Relaxed crystal structures

Er3Mg4 (I4/mmm), relaxed in r2SCAN:
{"group": "I4/mmm", "cell": {"a": 3.694, "c": 26.689}, "sites": [["Er", "2a", 0, 0, 0], ["Er", "4e", 0, 0, 0.1416], ["Mg", "4e", 0, 0, 0.2808], ["Mg", "4e", 0, 0, 0.4301]]}

Mg6AgTl (P-6m2), relaxed in r2SCAN:
{"group": "P-6m2", "cell": {"a": 6.259, "c": 4.934}, "sites": [["Mg", "3j", 0.5011, 0.4989, 0], ["Mg", "3k", 0.8386, 0.1614, 0.5], ["Ag", "1a", 0, 0, 0], ["Tl", "1d", "1/3", "2/3", 0.5]]}

LaMg4Ge2 (P42/mnm), relaxed in r2SCAN:
{"group": "P4_2/mnm", "cell": {"a": 8.508, "c": 4.298}, "sites": [["La", "2a", 0, 0, 0], ["Mg", "8i", 0.1599, 0.5915, 0], ["Ge", "4f", 0.2964, 0.2964, 0]]}

BaMg2 (P63/mmc), relaxed in revTPSS:
{"group": "P6_3/mmc", "cell": {"a": 6.594, "c": 10.522}, "sites": [["Ba", "4f", "1/3", "2/3", 0.0563], ["Mg", "2a", 0, 0, 0], ["Mg", "6h", 0.8377, 0.6754, 0.25]]}

Mg10Ga4H (I222), no spin, relaxed in r2SCAN:
{"group": "I222", "cell": {"a": 6.993, "b": 13.671, "c": 5.955}, "sites": [["Mg", "2a", 0, 0, 0], ["Mg", "2c", 0, 0, 0.5], ["Mg", "4g", 0, 0.2337, 0], ["Mg", "4h", 0.5, 0.7367, 0], ["Mg", "8k", 0.1485, 0.4196, 0.7706], ["Ga", "8k", 0.243, 0.6256, 0.7424], ["H", "2d", 0, 0.5, 0]]}

Mg5Zn2 (Ibam), relaxed in r2SCAN:
{"group": "Ibam", "cell": {"a": 6.911, "b": 13.357, "c": 5.975}, "sites": [["Mg", "4a", 0, 0, 0.25], ["Mg", "8g", 0, 0.2326, 0.25], ["Mg", "8j", 0.1567, 0.4145, 0], ["Zn", "8j", 0.2339, 0.6231, 0]]}
